Relaxed surfaces of Ba2MgO3 (C2/c)

Miller indices refer to the conventional cell with roughly a = 6.0 Å, b = 11.6 Å, c = 12.7 Å, beta = 92.9°. A slab's termination, or an adsorbate's site, needn't be the most stable one. Unless it was free, the lattice is the bulk crystal's, which may come from another functional.

A (10-1) slab with F added as an adsorbate (24 Ba, 1 F, 12 Mg and 36 O atoms, net moment 1 μB), relaxed in r2SCAN with the first 38 atoms held:
73
Lattice="11.4145 0 0 0 13.6466 0 0 0 22.8872" pbc="T T F"
Mg 0.064 3.289 6.954
Ba 8.042 3.296 7.042
Mg 5.643 10.112 6.954
Ba 9.08 10.12 7.042
Ba 4.394 4.179 7.186
Ba 1.313 11.003 7.186
O 1.872 3.711 7.341
O 10.309 4.774 7.337
O 3.835 10.534 7.341
O 6.813 11.597 7.337
O 5.903 1.787 7.393
O 10.431 1.762 7.45
O 6.691 8.586 7.45
O 11.218 8.611 7.393
Ba 1.253 6.318 7.678
Ba 4.455 13.141 7.678
O 6.828 5.367 7.848
O 10.294 12.19 7.848
Mg 11.387 0.202 8.232
O 3.797 6.578 8.154
Mg 5.735 7.025 8.232
O 1.911 13.401 8.154
Ba 9.016 6.779 8.256
Ba 8.106 13.603 8.256
Mg 5.778 2.077 9.333
Mg 11.343 8.9 9.333
Ba 2.321 2.25 9.595
Ba 3.386 9.074 9.595
O 7.708 2.377 9.738
O 4.579 3.599 9.671
O 9.414 9.201 9.738
O 1.128 10.423 9.671
Ba 10.266 3.101 9.875
Ba 6.855 9.924 9.875
O 4.843 0.575 10.194
O 11.163 0.575 10.194
O 0.864 7.398 10.194
O 5.959 7.398 10.194
Ba 10.267 11.683 10.512
Ba 6.876 4.858 10.566
O 9.453 5.607 10.604
O 1.181 4.375 10.75
O 4.58 11.193 10.722
O 7.716 12.451 10.655
Ba 3.458 5.731 10.758
Ba 2.322 12.536 10.783
Mg 11.358 5.886 11.06
Mg 5.78 12.717 11.05
Ba 8.109 1.188 12.079
Ba 9.006 7.974 12.116
Mg 11.388 0.936 12.158
O 1.907 1.414 12.235
Mg 5.767 7.755 12.152
O 3.81 8.175 12.251
O 6.827 9.443 12.522
O 10.33 2.612 12.574
Ba 1.245 8.47 12.71
Ba 4.457 1.571 12.768
O 6.589 3.162 12.761
O 6.825 6.237 12.853
O 10.441 13.019 12.928
O 11.244 6.137 13.014
O 10.318 10.014 13.047
O 1.886 11.076 13.031
O 5.92 13.025 12.987
Ba 1.286 3.768 13.175
O 4.119 4.246 13.191
Ba 4.405 10.583 13.205
Mg 0.077 11.494 13.43
Ba 8.067 11.475 13.365
Ba 9.092 4.707 13.532
Mg 5.948 4.755 13.779
F 7.104 4.596 15.274

A (10-1) slab with F added as an adsorbate (24 Ba, 1 F, 12 Mg and 36 O atoms, net moment 1 μB), relaxed in r2SCAN with the first 38 atoms held:
73
Lattice="11.4145 0 0 0 13.6466 0 0 0 22.8872" pbc="T T F"
Mg 0.064 3.289 6.954
Ba 8.042 3.296 7.042
Mg 5.643 10.112 6.954
Ba 9.08 10.12 7.042
Ba 4.394 4.179 7.186
Ba 1.313 11.003 7.186
O 1.872 3.711 7.341
O 10.309 4.774 7.337
O 3.835 10.534 7.341
O 6.813 11.597 7.337
O 5.903 1.787 7.393
O 10.431 1.762 7.45
O 6.691 8.586 7.45
O 11.218 8.611 7.393
Ba 1.253 6.318 7.678
Ba 4.455 13.141 7.678
O 6.828 5.367 7.848
O 10.294 12.19 7.848
Mg 11.387 0.202 8.232
O 3.797 6.578 8.154
Mg 5.735 7.025 8.232
O 1.911 13.401 8.154
Ba 9.016 6.779 8.256
Ba 8.106 13.603 8.256
Mg 5.778 2.077 9.333
Mg 11.343 8.9 9.333
Ba 2.321 2.25 9.595
Ba 3.386 9.074 9.595
O 7.708 2.377 9.738
O 4.579 3.599 9.671
O 9.414 9.201 9.738
O 1.128 10.423 9.671
Ba 10.266 3.101 9.875
Ba 6.855 9.924 9.875
O 4.843 0.575 10.194
O 11.163 0.575 10.194
O 0.864 7.398 10.194
O 5.959 7.398 10.194
Ba 6.865 4.855 10.515
O 9.424 5.594 10.649
Ba 10.219 11.689 10.571
O 7.703 12.462 10.552
O 1.138 4.374 10.716
O 4.588 11.197 10.714
Ba 3.393 5.719 10.789
Ba 2.338 12.496 10.825
Mg 11.352 5.896 11.05
Mg 5.793 12.715 11.009
Ba 8.144 1.103 12.142
Ba 9.016 8.017 12.137
Mg 11.409 0.944 12.155
O 1.936 1.39 12.209
Mg 5.75 7.754 12.152
O 3.794 8.156 12.224
O 6.853 9.391 12.448
O 10.341 2.613 12.54
Ba 4.487 1.644 12.715
Ba 1.273 8.48 12.745
O 6.708 6.19 12.917
O 10.472 13.044 12.941
O 5.983 13.14 12.914
O 3.868 4.23 13.038
O 11.244 6.172 12.998
O 6.837 3.189 13.052
O 10.322 10.003 13.114
O 1.857 11.047 13.07
Ba 1.321 3.787 13.202
Ba 9.083 4.643 13.349
Ba 4.463 10.594 13.343
Mg 5.67 4.674 13.444
Mg 0.056 11.51 13.48
Ba 7.935 11.355 13.652
F 6.165 10.807 15.248

A (10-1) slab with F added as an adsorbate (24 Ba, 1 F, 12 Mg and 36 O atoms, net moment 1 μB), relaxed in r2SCAN with the first 38 atoms held:
73
Lattice="11.4145 0 0 0 13.6466 0 0 0 22.8872" pbc="T T F"
Mg 0.064 3.289 6.954
Ba 8.042 3.296 7.042
Mg 5.643 10.112 6.954
Ba 9.08 10.12 7.042
Ba 4.394 4.179 7.186
Ba 1.313 11.003 7.186
O 1.872 3.711 7.341
O 10.309 4.774 7.337
O 3.835 10.534 7.341
O 6.813 11.597 7.337
O 5.903 1.787 7.393
O 10.431 1.762 7.45
O 6.691 8.586 7.45
O 11.218 8.611 7.393
Ba 1.253 6.318 7.678
Ba 4.455 13.141 7.678
O 6.828 5.367 7.848
O 10.294 12.19 7.848
Mg 11.387 0.202 8.232
O 3.797 6.578 8.154
Mg 5.735 7.025 8.232
O 1.911 13.401 8.154
Ba 9.016 6.779 8.256
Ba 8.106 13.603 8.256
Mg 5.778 2.077 9.333
Mg 11.343 8.9 9.333
Ba 2.321 2.25 9.595
Ba 3.386 9.074 9.595
O 7.708 2.377 9.738
O 4.579 3.599 9.671
O 9.414 9.201 9.738
O 1.128 10.423 9.671
Ba 10.266 3.101 9.875
Ba 6.855 9.924 9.875
O 4.843 0.575 10.194
O 11.163 0.575 10.194
O 0.864 7.398 10.194
O 5.959 7.398 10.194
Ba 6.85 4.864 10.511
Ba 10.301 11.69 10.495
O 9.401 5.595 10.633
O 7.731 12.402 10.593
O 1.116 4.395 10.699
Ba 3.388 5.701 10.777
O 4.61 11.201 10.752
Ba 2.343 12.545 10.92
Mg 11.324 5.894 11.03
Mg 5.812 12.729 11.03
Mg 11.381 0.951 12.148
Ba 8.118 1.194 12.109
O 1.861 1.523 12.112
Ba 8.989 7.974 12.121
Mg 5.728 7.761 12.16
O 3.787 8.161 12.228
O 6.825 9.411 12.548
O 10.3 2.601 12.563
Ba 4.417 1.588 12.781
Ba 1.289 8.342 12.75
O 6.691 6.2 12.933
O 10.531 12.981 12.92
O 6.239 13.099 12.939
O 11.174 6.162 12.985
O 1.775 10.783 13.004
O 6.842 3.208 13.077
O 3.83 4.255 13.063
Ba 1.307 3.797 13.19
O 10.242 9.97 13.154
Ba 4.372 10.639 13.24
Ba 9.055 4.637 13.378
Mg 5.641 4.672 13.434
Ba 8.103 11.43 13.362
F 3.447 13.005 13.37
Mg 0.058 11.414 13.46

A (10-1) slab with F added as an adsorbate (24 Ba, 1 F, 12 Mg and 36 O atoms, net moment 1 μB), relaxed in r2SCAN with the first 38 atoms held:
73
Lattice="11.4145 0 0 0 13.6466 0 0 0 22.8872" pbc="T T F"
Mg 0.064 3.289 6.954
Ba 8.042 3.296 7.042
Mg 5.643 10.112 6.954
Ba 9.08 10.12 7.042
Ba 4.394 4.179 7.186
Ba 1.313 11.003 7.186
O 1.872 3.711 7.341
O 10.309 4.774 7.337
O 3.835 10.534 7.341
O 6.813 11.597 7.337
O 5.903 1.787 7.393
O 10.431 1.762 7.45
O 6.691 8.586 7.45
O 11.218 8.611 7.393
Ba 1.253 6.318 7.678
Ba 4.455 13.141 7.678
O 6.828 5.367 7.848
O 10.294 12.19 7.848
Mg 11.387 0.202 8.232
O 3.797 6.578 8.154
Mg 5.735 7.025 8.232
O 1.911 13.401 8.154
Ba 9.016 6.779 8.256
Ba 8.106 13.603 8.256
Mg 5.778 2.077 9.333
Mg 11.343 8.9 9.333
Ba 2.321 2.25 9.595
Ba 3.386 9.074 9.595
O 7.708 2.377 9.738
O 4.579 3.599 9.671
O 9.414 9.201 9.738
O 1.128 10.423 9.671
Ba 10.266 3.101 9.875
Ba 6.855 9.924 9.875
O 4.843 0.575 10.194
O 11.163 0.575 10.194
O 0.864 7.398 10.194
O 5.959 7.398 10.194
Ba 6.882 4.855 10.524
Ba 10.278 11.695 10.513
O 9.46 5.591 10.572
O 1.143 4.368 10.706
O 4.603 11.226 10.725
O 7.727 12.433 10.654
Ba 3.405 5.72 10.751
Ba 2.344 12.549 10.795
Mg 11.356 5.889 11.031
Mg 5.801 12.743 11.058
O 3.801 8.298 12.049
Ba 9.008 7.962 12.092
Mg 11.401 0.945 12.154
Ba 8.111 1.215 12.17
O 1.929 1.407 12.23
Mg 5.742 7.69 12.381
O 10.313 2.595 12.539
O 6.809 9.416 12.593
Ba 4.504 1.739 12.711
O 7.07 6.181 12.731
Ba 1.25 8.485 12.711
O 3.923 4.241 12.895
O 10.449 13.034 12.941
O 11.246 6.19 12.975
O 1.893 11.078 13.045
O 5.971 13.061 12.997
O 10.346 10.019 13.065
O 6.769 3.312 13.166
Ba 1.336 3.805 13.172
Ba 4.425 10.614 13.197
Ba 9.081 4.679 13.403
Mg 0.089 11.514 13.441
Ba 8.076 11.456 13.352
Mg 5.643 4.985 13.519
F 4.949 6.712 14.113

A (10-1) slab (24 Ba, 12 Mg and 36 O atoms), relaxed in r2SCAN with the first 38 atoms held:
72
Lattice="11.4145 0 0 0 13.6466 0 0 0 22.8872" pbc="T T F"
Mg 0.064 3.289 6.954
Ba 8.042 3.296 7.042
Mg 5.643 10.112 6.954
Ba 9.08 10.12 7.042
Ba 4.394 4.179 7.186
Ba 1.313 11.003 7.186
O 1.872 3.711 7.341
O 10.309 4.774 7.337
O 3.835 10.534 7.341
O 6.813 11.597 7.337
O 5.903 1.787 7.393
O 10.431 1.762 7.45
O 6.691 8.586 7.45
O 11.218 8.611 7.393
Ba 1.253 6.318 7.678
Ba 4.455 13.141 7.678
O 6.828 5.367 7.848
O 10.294 12.19 7.848
Mg 11.387 0.202 8.232
O 3.797 6.578 8.154
Mg 5.735 7.025 8.232
O 1.911 13.401 8.154
Ba 9.016 6.779 8.256
Ba 8.106 13.603 8.256
Mg 5.778 2.077 9.333
Mg 11.343 8.9 9.333
Ba 2.321 2.25 9.595
Ba 3.386 9.074 9.595
O 7.708 2.377 9.738
O 4.579 3.599 9.671
O 9.414 9.201 9.738
O 1.128 10.423 9.671
Ba 10.266 3.101 9.875
Ba 6.855 9.924 9.875
O 4.843 0.575 10.194
O 11.163 0.575 10.194
O 0.864 7.398 10.194
O 5.959 7.398 10.194
Ba 6.858 4.872 10.512
Ba 10.266 11.695 10.511
O 9.414 5.595 10.646
O 7.708 12.418 10.647
O 1.129 4.373 10.715
O 4.579 11.197 10.716
Ba 3.387 5.721 10.793
Ba 2.322 12.545 10.792
Mg 11.343 5.895 11.054
Mg 5.778 12.719 11.054
Ba 8.104 1.192 12.132
Ba 9.015 8.016 12.131
Mg 11.386 0.946 12.155
O 1.91 1.394 12.234
Mg 5.735 7.767 12.154
O 3.797 8.217 12.233
O 10.292 2.604 12.538
O 6.829 9.428 12.538
Ba 4.453 1.653 12.711
Ba 1.253 8.476 12.709
O 6.689 6.207 12.931
O 10.431 13.03 12.936
O 3.834 4.259 13.046
O 11.217 6.182 12.994
O 1.874 11.083 13.045
O 5.908 13.009 12.993
O 6.813 3.196 13.058
O 10.311 10.019 13.051
Ba 1.312 3.793 13.202
Ba 4.395 10.615 13.201
Ba 9.078 4.673 13.346
Ba 8.043 11.499 13.345
Mg 5.641 4.679 13.431
Mg 0.066 11.504 13.431
